Relaxed structures: Fd-3m YNi2(110) on Pm-3m SrTl(110)

2 cells of YNi2(110) on 3 of SrTl(110), with [001] along [1-11]; the film is strained by −1.6% and −1.6% in the plane and +1.5% along its normal. The learned potential PET-MAD placed the film on the substrate, for up to three pairs of terminations. DFT then relaxed up to 6 Å on each side of the interface, with the rest of the substrate held and the rest of the film rigid, and the same atoms of each slab alone.

The interface (40 Ni, 15 Sr, 15 Tl and 20 Y atoms), relaxed in r2SCAN+rVV10:
90
Lattice="4.033 5.7036 0 -8.0661 5.7036 0 0 0 38.4" pbc="T T F"
Sr -0.002 0.01 6.684
Sr -4.035 5.713 6.684
Sr -0.002 5.713 6.684
Tl -2.019 2.868 6.895
Tl 2.014 2.868 6.895
Tl -2.019 8.572 6.895
Tl -6.047 5.707 9.506
Tl -2.014 5.707 9.506
Tl 2.019 5.707 9.506
Sr -0.002 2.852 9.678
Sr -4.035 8.555 9.678
Sr -0.002 8.555 9.678
Sr 0 0 12.481
Tl -2.017 2.852 12.481
Tl 2.017 2.852 12.481
Sr -4.033 5.704 12.481
Sr 0 5.704 12.481
Tl -2.017 8.555 12.481
Sr -0.005 2.822 15.349
Tl -5.957 5.72 15.301
Tl -2.014 5.692 15.313
Tl 1.93 5.667 15.299
Sr 0 8.544 15.334
Sr -4.026 8.57 15.353
Sr -8.062 5.701 17.95
Tl -2.337 2.575 18.225
Tl -1.691 8.833 18.232
Sr -0.177 5.362 18.313
Sr -3.817 6.025 18.311
Tl -6.035 8.539 18.73
Ni -1.938 3.7 20.433
Ni 2.037 4.91 20.39
Ni -6.004 6.449 20.387
Ni -2.015 7.656 20.428
Y -0.37 1.562 21.136
Y -3.592 9.792 21.116
Y -4.491 4.299 21.327
Y 0.534 7.061 21.329
Ni 0.035 4.307 21.623
Ni -1.977 5.678 21.631
Ni -3.99 7.05 21.62
Ni -6.011 8.529 21.604
Ni -1.998 3.505 22.816
Ni 2.103 5.028 22.788
Ni -6.053 6.328 22.787
Ni -1.953 7.851 22.812
Ni -1.974 1.401 24.021
Ni -3.992 2.826 24.031
Y 0.522 2.767 23.983
Ni -6.007 4.252 24.021
Ni -8.024 5.678 24.008
Y -3.517 5.653 24.025
Y -0.432 5.702 24.025
Y -4.466 8.589 23.978
Ni -1.978 3.531 25.315
Ni 2.061 4.96 25.305
Ni -6.01 6.395 25.305
Ni -1.972 7.824 25.313
Y -0.455 1.411 26.567
Y -4.488 4.263 26.567
Ni 0.041 4.25 26.567
Ni -1.97 5.678 26.567
Ni -3.992 7.102 26.567
Y 0.538 7.092 26.567
Ni -6.003 8.529 26.567
Y -3.495 9.943 26.567
Ni -1.987 3.521 27.829
Ni 2.071 4.982 27.825
Ni -6.02 6.373 27.829
Ni -1.962 7.834 27.825
Y 0.525 2.794 29.047
Y -3.508 5.646 29.047
Y -0.439 5.709 29.048
Y -4.472 8.561 29.048
Ni -1.974 1.4 29.169
Ni -3.993 2.828 29.17
Ni -6.007 4.252 29.169
Ni -8.025 5.679 29.17
Ni -2.037 3.449 30.43
Ni 2.122 5.054 30.431
Ni -6.07 6.3 30.43
Ni -1.912 7.906 30.431
Ni 0.04 4.249 31.347
Ni -1.975 5.678 31.344
Ni -3.993 7.1 31.347
Ni -6.009 8.53 31.344
Y -0.323 1.591 31.779
Y -4.356 4.443 31.779
Y 0.41 6.907 31.779
Y -3.623 9.759 31.779

The strained slab of Fd-3m YNi2(110) alone (40 Ni and 20 Y atoms), relaxed in r2SCAN+rVV10:
60
Lattice="4.033 5.7036 0 -8.0661 5.7036 0 0 0 25.6" pbc="T T F"
Ni -1.948 3.577 7.111
Ni 2.033 4.93 7.11
Ni -5.98 6.428 7.11
Ni -1.998 7.781 7.111
Y -0.378 1.517 7.863
Y -4.413 4.368 7.87
Y 0.467 6.99 7.868
Y -3.569 9.841 7.86
Ni 0.043 4.253 8.314
Ni -1.973 5.679 8.315
Ni -3.989 7.105 8.314
Ni -6.006 8.531 8.313
Ni -1.999 3.503 9.432
Ni 2.087 5.004 9.431
Ni -6.033 6.355 9.431
Ni -1.946 7.856 9.431
Ni -1.973 1.401 10.656
Ni -3.989 2.828 10.656
Y 0.516 2.781 10.685
Ni -6.006 4.254 10.656
Y -3.517 5.635 10.687
Ni -8.023 5.679 10.656
Y -0.428 5.724 10.686
Y -4.461 8.578 10.684
Ni -1.98 3.53 11.945
Ni 2.067 4.976 11.944
Ni -6.013 6.382 11.944
Ni -1.966 7.829 11.944
Y -0.453 1.413 13.222
Y -4.486 4.265 13.222
Ni 0.043 4.252 13.222
Ni -1.969 5.679 13.222
Ni -3.99 7.104 13.222
Y 0.54 7.093 13.222
Ni -6.002 8.531 13.222
Y -3.493 9.945 13.222
Ni -1.985 3.523 14.484
Ni 2.073 4.984 14.481
Ni -6.018 6.375 14.484
Ni -1.96 7.836 14.481
Y 0.527 2.796 15.703
Y -3.506 5.647 15.703
Y -0.437 5.711 15.704
Y -4.47 8.563 15.704
Ni -1.972 1.402 15.824
Ni -3.991 2.829 15.825
Ni -6.005 4.254 15.824
Ni -8.024 5.681 15.825
Ni -2.035 3.45 17.085
Ni 2.123 5.056 17.087
Ni -6.069 6.302 17.085
Ni -1.91 7.907 17.087
Ni 0.042 4.25 18.002
Ni -1.974 5.68 17.999
Ni -3.991 7.102 18.002
Ni -6.007 8.531 17.999
Y -0.321 1.593 18.434
Y -4.354 4.445 18.434
Y 0.412 6.909 18.434
Y -3.621 9.761 18.434

The interface (40 Ni, 15 Sr, 15 Tl and 20 Y atoms), relaxed in r2SCAN+rVV10:
90
Lattice="4.033 5.7036 0 -8.0661 5.7036 0 0 0 40.32" pbc="T T F"
Sr -0.002 0.01 7.327
Sr -4.035 5.713 7.327
Sr -0.002 5.713 7.327
Tl -2.019 2.868 7.538
Tl 2.014 2.868 7.538
Tl -2.019 8.572 7.538
Tl -6.047 5.707 10.148
Tl -2.014 5.707 10.148
Tl 2.019 5.707 10.148
Sr -0.002 2.852 10.321
Sr -4.035 8.555 10.321
Sr -0.002 8.555 10.321
Sr 0 0 13.124
Tl -2.017 2.852 13.124
Tl 2.017 2.852 13.124
Sr -4.033 5.704 13.124
Sr 0 5.704 13.124
Tl -2.017 8.555 13.124
Tl -2.083 5.752 15.837
Sr 0.011 2.851 15.963
Tl -6.031 5.818 15.972
Tl 2.056 5.75 15.951
Sr -4.024 2.868 16.063
Sr -3.945 8.684 16.061
Sr -0.181 5.534 18.51
Sr -4.067 5.743 18.732
Tl -5.882 8.698 18.836
Sr -0.037 0.315 19.044
Tl -2.445 2.681 19.267
Tl -1.749 8.694 19.894
Ni -1.728 4.465 20.931
Ni -5.82 7.105 20.878
Y 0.594 3.41 21.667
Y -0.057 6.606 21.795
Y -4.286 9.374 21.767
Ni -1.722 2.15 22.024
Ni -3.76 3.637 22.014
Ni -5.806 4.989 21.954
Y -3.255 6.384 21.967
Ni 0.263 0.699 22.126
Ni 2.265 5.676 23.212
Ni -1.768 8.531 23.175
Ni -1.723 4.314 23.288
Ni -5.753 7.106 23.264
Ni 2.285 3.552 24.424
Ni 0.28 4.994 24.443
Y -0.185 2.181 24.493
Y -4.267 4.996 24.513
Ni -1.719 6.422 24.467
Ni -3.763 7.847 24.46
Y 0.782 7.829 24.487
Y -3.292 10.642 24.473
Ni 2.293 5.69 25.749
Ni -1.743 8.549 25.738
Ni -1.724 4.291 25.779
Ni -5.763 7.144 25.772
Ni 0.284 0.713 27.028
Ni -1.727 2.14 27.028
Ni -3.749 3.565 27.028
Y 0.781 3.554 27.028
Ni -5.76 4.992 27.028
Y -3.252 6.406 27.028
Y -0.211 6.429 27.028
Y -4.245 9.281 27.028
Ni -1.723 4.291 28.266
Ni 2.297 5.699 28.294
Ni -5.756 7.143 28.266
Ni -1.736 8.551 28.294
Y -0.191 2.181 29.536
Y -4.224 5.032 29.536
Y 0.761 7.803 29.545
Y -3.272 10.655 29.545
Ni 2.307 3.574 29.6
Ni 0.29 5 29.602
Ni -1.727 6.426 29.6
Ni -3.743 7.852 29.602
Ni -1.7 4.324 30.753
Ni -5.733 7.176 30.753
Ni 2.236 5.611 30.899
Ni -1.797 8.463 30.899
Ni 0.272 0.712 31.864
Ni -1.729 2.127 31.862
Ni -3.761 3.563 31.864
Ni -5.762 4.979 31.862
Y -0.098 6.585 32.335
Y -4.131 9.437 32.335
Y 0.671 3.395 32.366
Y -3.362 6.247 32.366
Ni -1.731 4.277 33.042
Ni -5.764 7.129 33.042

The strained slab of Fd-3m YNi2(110) alone (40 Ni and 20 Y atoms), relaxed in r2SCAN+rVV10:
60
Lattice="4.033 5.7036 0 -8.0661 5.7036 0 0 0 25.6" pbc="T T F"
Ni -1.75 4.274 6.744
Ni -5.783 7.125 6.744
Y -0.125 6.572 7.478
Y -4.158 9.424 7.478
Y 0.669 3.417 7.554
Y -3.364 6.269 7.554
Ni 0.258 0.708 7.943
Ni -1.748 2.126 7.943
Ni -3.775 3.56 7.943
Ni -5.781 4.978 7.943
Ni 2.229 5.623 8.906
Ni -1.804 8.474 8.906
Ni -1.73 4.302 9.043
Ni -5.763 7.154 9.043
Ni 2.28 3.564 10.211
Ni 0.27 4.985 10.211
Ni -1.753 6.416 10.211
Ni -3.763 7.837 10.211
Y -0.22 2.159 10.315
Y -4.253 5.011 10.315
Y 0.734 7.786 10.265
Y -3.299 10.638 10.265
Ni -1.733 4.298 11.538
Ni 2.276 5.69 11.517
Ni -5.766 7.15 11.538
Ni -1.757 8.542 11.517
Ni 0.272 0.716 12.806
Ni -1.74 2.143 12.806
Ni -3.761 3.568 12.806
Y 0.768 3.557 12.806
Ni -5.773 4.995 12.806
Y -3.265 6.409 12.806
Y -0.224 6.433 12.806
Y -4.257 9.284 12.806
Ni -1.736 4.294 14.043
Ni -5.769 7.146 14.043
Ni 2.285 5.702 14.072
Ni -1.748 8.554 14.072
Y -0.203 2.184 15.313
Y -4.237 5.035 15.313
Y 0.749 7.806 15.323
Y -3.285 10.658 15.323
Ni 2.294 3.577 15.378
Ni 0.277 5.003 15.379
Ni -1.739 6.429 15.378
Ni -3.756 7.855 15.379
Ni -1.712 4.327 16.531
Ni -5.745 7.179 16.531
Ni 2.223 5.614 16.677
Ni -1.81 8.466 16.677
Ni 0.26 0.715 17.642
Ni -1.742 2.131 17.639
Ni -3.773 3.567 17.642
Ni -5.775 4.982 17.639
Y 0.658 3.398 18.144
Y -3.375 6.25 18.144
Y -0.111 6.588 18.112
Y -4.144 9.44 18.112
Ni -1.743 4.28 18.82
Ni -5.776 7.132 18.82

The interface (40 Ni, 15 Sr, 15 Tl and 20 Y atoms), relaxed in r2SCAN+rVV10:
90
Lattice="4.033 5.7036 0 -8.0661 5.7036 0 0 0 40.32" pbc="T T F"
Sr -0.002 0.01 7.398
Sr -4.035 5.713 7.398
Sr -0.002 5.713 7.398
Tl -2.019 2.868 7.61
Tl 2.014 2.868 7.61
Tl -2.019 8.572 7.61
Tl -6.047 5.707 10.22
Tl -2.014 5.707 10.22
Tl 2.019 5.707 10.22
Sr -0.002 2.852 10.392
Sr -4.035 8.555 10.392
Sr -0.002 8.555 10.392
Sr 0 0 13.195
Tl -2.017 2.852 13.195
Tl 2.017 2.852 13.195
Sr -4.033 5.704 13.195
Sr 0 5.704 13.195
Tl -2.017 8.555 13.195
Tl -5.983 5.735 15.855
Sr 0.015 2.993 16.019
Tl -2.032 5.715 16.049
Tl 1.968 5.856 16.066
Sr -0.141 8.564 16.137
Sr -4.118 8.57 16.235
Sr -7.798 5.947 18.461
Tl -2.093 2.654 18.71
Sr 0.216 5.511 19.101
Sr -3.609 5.735 19.057
Tl -5.995 8.442 19.61
Tl -2.804 8.955 20.054
Y -1.054 2.908 21.547
Y -0.213 8.218 21.594
Y 3.369 5.411 21.712
Ni 1.179 4.104 21.947
Y -5.516 5.611 21.904
Ni -2.811 6.884 21.903
Ni -0.852 5.541 21.991
Ni -4.858 8.325 21.989
Ni -2.925 4.77 23.01
Ni 1.153 1.924 23.109
Ni 1.166 6.248 23.089
Ni -2.835 9.077 23.05
Ni -0.858 1.239 24.277
Ni -2.854 2.662 24.258
Ni -4.879 4.075 24.305
Ni -6.924 5.495 24.322
Y -1.308 7.013 24.329
Y -0.399 4.067 24.379
Y 2.696 4.083 24.405
Y -4.355 6.895 24.404
Ni 1.147 1.922 25.624
Ni -2.865 4.774 25.61
Ni 1.179 6.241 25.625
Ni -2.85 9.078 25.614
Y -1.345 2.662 26.892
Ni 1.172 4.077 26.892
Y -5.378 5.514 26.892
Ni -0.849 5.501 26.892
Y 3.681 5.491 26.892
Ni -2.861 6.929 26.892
Y -0.352 8.343 26.892
Ni -4.882 8.353 26.892
Ni 1.166 1.936 28.139
Ni -2.867 4.787 28.139
Ni 1.17 6.219 28.138
Ni -2.863 9.071 28.138
Ni -0.849 1.227 29.434
Ni -2.865 2.652 29.431
Y -0.376 4.03 29.433
Ni -4.882 4.079 29.434
Y 2.713 4.124 29.433
Ni -6.898 5.504 29.431
Y -4.409 6.882 29.433
Y -1.32 6.975 29.433
Ni 1.127 1.881 30.639
Ni -2.906 4.733 30.639
Ni 1.208 6.275 30.638
Ni -2.825 9.127 30.638
Ni 1.168 4.077 31.76
Ni -0.849 5.503 31.761
Ni -2.865 6.928 31.76
Ni -4.882 8.355 31.761
Y -1.259 2.783 32.316
Y 3.596 5.37 32.314
Y -5.292 5.635 32.316
Y -0.437 8.222 32.314
Ni 1.206 1.992 32.95
Ni -2.827 4.844 32.95
Ni 1.132 6.164 32.948
Ni -2.901 9.016 32.948

The strained slab of Fd-3m YNi2(110) alone (40 Ni and 20 Y atoms), relaxed in r2SCAN+rVV10:
60
Lattice="4.033 5.7036 0 -8.0661 5.7036 0 0 0 25.6" pbc="T T F"
Y -1.202 2.864 7.178
Y 3.576 5.343 7.177
Y -5.235 5.716 7.178
Y -0.457 8.195 7.177
Ni 1.187 4.104 7.574
Ni -0.83 5.53 7.575
Ni -2.847 6.956 7.574
Ni -4.863 8.381 7.575
Ni 1.136 1.894 8.496
Ni -2.897 4.746 8.496
Ni 1.237 6.313 8.496
Ni -2.797 9.165 8.496
Ni -0.83 1.252 9.755
Ni -2.847 2.678 9.755
Ni -4.863 4.104 9.755
Ni -6.88 5.53 9.755
Y -0.347 4.073 9.891
Y 2.721 4.135 9.89
Y -4.38 6.925 9.891
Y -1.312 6.987 9.89
Ni 1.168 1.939 11.098
Ni -2.865 4.791 11.098
Ni 1.205 6.269 11.097
Ni -2.828 9.121 11.097
Y -1.327 2.69 12.379
Ni 1.191 4.104 12.379
Y -5.36 5.542 12.379
Ni -0.831 5.529 12.379
Y 3.699 5.518 12.379
Ni -2.843 6.956 12.379
Ni -4.864 8.38 12.379
Y -0.334 8.37 12.379
Ni 1.184 1.963 13.626
Ni -2.849 4.815 13.626
Ni 1.188 6.247 13.625
Ni -2.845 9.098 13.625
Ni -0.831 1.254 14.921
Ni -2.847 2.68 14.918
Ni -4.864 4.106 14.921
Y -0.358 4.058 14.92
Y 2.731 4.151 14.92
Ni -6.88 5.532 14.918
Y -4.391 6.909 14.92
Y -1.302 7.003 14.92
Ni 1.145 1.908 16.126
Ni -2.888 4.76 16.126
Ni 1.226 6.303 16.125
Ni -2.807 9.155 16.125
Ni 1.186 4.104 17.247
Ni -0.831 5.531 17.248
Ni -2.848 6.956 17.247
Ni -4.864 8.383 17.248
Y -1.241 2.81 17.803
Y 3.614 5.398 17.801
Y -5.274 5.662 17.803
Y -0.419 8.25 17.801
Ni 1.224 2.02 18.436
Ni -2.809 4.871 18.436
Ni 1.15 6.192 18.434
Ni -2.883 9.044 18.434
